Relaxed surfaces of Fe2Co2Al (R-3m)

Miller indices refer to the conventional cell with roughly a = 4.0 Å, c = 24.8 Å. A slab's termination, or an adsorbate's site, needn't be the most stable one. Unless it was free, the lattice is the bulk crystal's, which may come from another functional.

A (1 0 -1 10) slab (12 Al, 24 Co and 24 Fe atoms, net moment 99.6 μB), relaxed in r2SCAN:
60
Lattice="4.0025 0 0 0 14.208 0 0 0 24.2952" pbc="T T F"
Al 2.001 2.928 6.994
Fe 0 12.862 6.973
Fe 2.001 0.122 7.139
Co 0 4.336 7.097
Co 0 7.159 7.113
Al 2.001 8.579 7.059
Co 0 10.003 7.126
Co 0 1.452 7.221
Fe 2.001 5.729 7.196
Fe 2.001 11.391 7.221
Fe 2.001 1.477 9.112
Fe 0 2.931 9.089
Al 0 5.752 9.094
Co 2.001 7.159 9.103
Fe 0 8.558 9.108
Co 2.001 9.973 9.128
Al 0 11.395 9.141
Co 2.001 12.852 9.087
Fe 0 0.011 9.15
Co 2.001 4.282 9.153
Co 0 1.464 11.102
Fe 0 4.289 11.14
Fe 2.001 5.73 11.103
Al 2.001 8.568 11.112
Co 0 9.974 11.123
Fe 2.001 11.382 11.142
Co 0 12.802 11.143
Al 2.001 0.004 11.175
Fe 2.001 2.842 11.175
Co 0 7.101 11.171
Co 2.001 4.288 13.124
Fe 0 8.547 13.12
Al 0 11.385 13.121
Fe 0 0.007 13.153
Co 2.001 1.415 13.172
Al 0 2.821 13.183
Fe 0 5.66 13.192
Fe 2.001 7.1 13.155
Co 2.001 9.925 13.193
Co 2.001 12.795 13.152
Co 0 7.107 15.142
Fe 2.001 11.378 15.145
Co 0 1.416 15.167
Fe 2.001 2.832 15.187
Co 0 4.23 15.192
Al 2.001 5.637 15.201
Fe 2.001 8.458 15.207
Fe 0 9.912 15.183
Co 0 12.745 15.209
Al 2.001 14.202 15.154
Fe 0 5.66 17.099
Co 2.001 9.937 17.074
Fe 0 14.206 17.074
Co 2.001 1.386 17.169
Al 0 2.81 17.236
Co 2.001 4.23 17.182
Co 2.001 7.053 17.198
Fe 0 11.267 17.156
Al 0 8.461 17.301
Fe 2.001 12.735 17.322

A (11-20) slab (12 Al, 24 Co and 24 Fe atoms, net moment 99.7 μB), relaxed in r2SCAN:
60
Lattice="6.9326 0 0 2.3109 8.2684 0 0 0 24.1463" pbc="T T F"
Al 4.632 1.591 6.997
Fe 4.622 4.134 6.997
Al 4.611 6.677 6.997
Fe 0 0 7.135
Co 2.298 0.845 7.079
Co 6.921 2.543 7.127
Fe 2.28 3.265 7.12
Fe 6.963 5.004 7.12
Co 2.322 5.725 7.127
Co 6.945 7.423 7.079
Fe 3.466 0 9.044
Co 5.772 0.816 9.063
Al 1.159 1.617 9.088
Co 3.472 2.518 9.053
Fe 5.762 3.266 9.065
Fe 1.155 4.134 9.059
Fe 3.481 5.002 9.065
Co 5.772 5.75 9.053
Al 8.084 6.651 9.088
Co 3.472 7.452 9.063
Fe 0 0 11.073
Co 2.313 0.811 11.071
Al 4.618 1.615 11.076
Co 6.927 2.527 11.073
Fe 2.314 3.263 11.071
Fe 4.622 4.134 11.079
Fe 6.929 5.006 11.071
Co 2.316 5.741 11.073
Al 4.625 6.654 11.076
Co 6.931 7.457 11.071
Fe 3.466 0 13.074
Co 5.779 0.811 13.075
Al 1.152 1.615 13.07
Co 3.461 2.527 13.074
Fe 5.78 3.263 13.075
Fe 1.155 4.134 13.067
Fe 3.463 5.006 13.075
Co 5.783 5.741 13.074
Al 8.091 6.654 13.07
Co 3.465 7.457 13.075
Fe 0 0 15.102
Co 2.305 0.816 15.084
Al 4.625 1.617 15.058
Co 6.938 2.518 15.093
Fe 2.296 3.266 15.082
Fe 4.622 4.134 15.087
Fe 6.947 5.002 15.082
Co 2.305 5.75 15.093
Al 4.618 6.651 15.058
Co 6.938 7.452 15.084
Fe 3.466 0 17.011
Co 3.455 2.543 17.02
Fe 5.746 3.265 17.027
Fe 3.497 5.004 17.027
Co 5.789 5.725 17.02
Co 5.765 0.845 17.067
Al 1.166 1.591 17.149
Fe 1.155 4.134 17.149
Al 8.077 6.677 17.149
Co 3.479 7.423 17.067

A (10-17) slab (10 Al, 20 Co and 20 Fe atoms, net moment 83.1 μB), relaxed in r2SCAN with the first 18 atoms held:
50
Lattice="4.0025 0 0 -2.0013 11.5664 0 0 0 26.3115" pbc="T T F"
Co 0 8.108 11.044
Al 2.001 9.489 11.31
Co 0 10.946 11.501
Fe 0 0.718 11.808
Fe 2.001 2.147 12.026
Fe 0 3.577 12.244
Co 2.001 4.915 12.551
Al 0 6.372 12.742
Co 2.001 7.753 13.008
Fe 0 9.143 13.265
Co 2.001 10.532 13.522
Al 2.001 0.346 13.788
Co 0 1.803 13.979
Fe 2.001 3.142 14.286
Fe 0 4.571 14.504
Fe 2.001 6.001 14.722
Co 0 7.339 15.029
Al 2.001 8.796 15.22
Fe 0 8.963 7.182
Fe 2.001 10.436 7.362
Co 2.001 0.097 7.682
Al 0 1.58 7.704
Co 2.001 2.913 8.061
Fe 0 4.256 8.399
Co 2.001 5.656 8.557
Al 0 7.028 8.826
Co 2.001 8.524 8.874
Fe 0 9.866 9.348
Fe 2.001 11.319 9.542
Fe 2.001 1.183 9.782
Co 0 2.492 10.077
Al 2.001 3.949 10.274
Co 0 5.322 10.535
Fe 2.001 6.721 10.765
Co 0 10.19 15.494
Fe 0 0.013 15.743
Co 2.001 1.38 16.008
Al 0 2.769 16.261
Co 2.001 4.22 16.453
Fe 0 5.543 16.756
Fe 2.001 6.999 16.994
Fe 0 8.493 17.254
Co 2.001 9.8 17.441
Al 0 11.152 17.804
Co 0 1.017 17.94
Fe 2.001 2.417 18.129
Co 0 3.804 18.475
Al 2.001 5.162 18.789
Co 0 6.678 18.792
Fe 2.001 8.066 19.06

A (0001) slab (4 Al, 8 Co and 8 Fe atoms, net moment 32 μB), relaxed in r2SCAN with the first 8 atoms held:
20
Lattice="4.0025 0 0 -2.0013 3.4663 0 0 0 29.7689" pbc="T T F"
Fe 0 0 11.95
Fe 0 2.311 12.819
Fe 2.001 1.155 13.688
Co 0 0 14.431
Al 0 2.311 15.338
Co 2.001 1.155 16.14
Fe 0 0 16.953
Co 0 2.311 17.767
Al 0 0 7.146
Co 0 2.311 7.942
Fe 2.001 1.155 8.589
Co 0 0 9.534
Al 0 2.311 10.306
Co 2.001 1.155 11.221
Al 2.001 1.155 18.586
Co 0 0 19.468
Fe 0 2.311 20.203
Fe 2.001 1.155 21.204
Fe 0 0 21.883
Co 0 2.311 22.491

A (10-17) slab (20 Al, 40 Co and 40 Fe atoms, net moment 165.7 μB), relaxed in r2SCAN:
100
Lattice="4.0025 0 0 0 23.1328 0 0 0 26.5296" pbc="T T F"
Fe 0 8.998 7.198
Fe 2.001 10.477 7.379
Fe 0 21.75 7.458
Co 2.001 0.007 7.726
Al 0 1.515 7.716
Co 0 11.7 7.706
Al 2.001 13.189 7.733
Co 2.001 2.873 8.038
Co 0 14.517 8.093
Fe 0 4.234 8.387
Fe 2.001 15.888 8.421
Co 2.001 5.637 8.537
Co 0 17.275 8.615
Al 2.001 18.692 8.725
Al 0 7.023 8.8
Co 2.001 8.535 8.861
Co 0 20.029 9.089
Fe 2.001 21.333 9.264
Fe 0 9.891 9.356
Fe 0 22.825 9.52
Fe 2.001 11.35 9.562
Fe 2.001 1.144 9.763
Fe 0 12.779 9.811
Co 0 2.468 10.061
Co 2.001 14.087 10.102
Al 2.001 3.926 10.247
Al 0 15.532 10.306
Co 0 5.311 10.515
Co 2.001 16.917 10.546
Fe 2.001 6.715 10.744
Fe 0 18.273 10.808
Co 0 8.102 11.016
Co 2.001 19.652 11.041
Al 2.001 9.49 11.277
Al 0 21.037 11.308
Co 0 10.956 11.524
Co 2.001 22.488 11.47
Fe 0 0.699 11.789
Fe 2.001 12.302 11.846
Fe 2.001 2.138 12.013
Fe 0 13.734 12.064
Fe 0 3.562 12.223
Fe 2.001 15.161 12.272
Co 2.001 4.91 12.518
Co 0 16.496 12.582
Al 0 6.373 12.725
Al 2.001 17.954 12.774
Co 2.001 7.758 12.992
Co 0 19.324 13.024
Fe 0 9.143 13.265
Fe 2.001 20.709 13.265
Co 2.001 10.527 13.538
Co 0 22.094 13.505
Al 2.001 0.331 13.755
Al 0 11.912 13.805
Co 0 1.789 13.948
Co 2.001 13.375 14.011
Fe 2.001 3.125 14.258
Fe 0 14.723 14.306
Fe 0 4.551 14.466
Fe 2.001 16.147 14.517
Fe 2.001 5.983 14.683
Fe 0 17.586 14.741
Co 0 7.329 15.005
Co 2.001 18.93 15.06
Al 0 20.381 15.222
Al 2.001 8.795 15.252
Co 0 10.183 15.514
Co 2.001 21.766 15.489
Fe 0 0.012 15.722
Fe 2.001 11.57 15.785
Co 2.001 1.368 15.983
Co 0 12.974 16.015
Al 0 2.753 16.223
Al 2.001 14.359 16.282
Co 2.001 4.198 16.428
Co 0 15.817 16.469
Fe 0 5.506 16.719
Fe 2.001 17.141 16.767
Fe 2.001 6.935 16.968
Fe 0 18.593 17.01
Fe 0 8.395 17.174
Fe 2.001 20.085 17.266
Co 0 21.389 17.44
Co 2.001 9.75 17.669
Al 0 11.263 17.73
Al 2.001 22.726 17.805
Co 0 1.01 17.914
Co 2.001 12.648 17.992
Fe 2.001 2.397 18.108
Fe 0 14.051 18.143
Co 0 3.768 18.437
Co 2.001 15.412 18.491
Al 2.001 5.096 18.796
Co 0 6.585 18.824
Al 0 16.77 18.814
Co 2.001 18.278 18.804
Fe 0 19.668 19.072
Fe 2.001 7.808 19.151
Fe 0 9.287 19.332
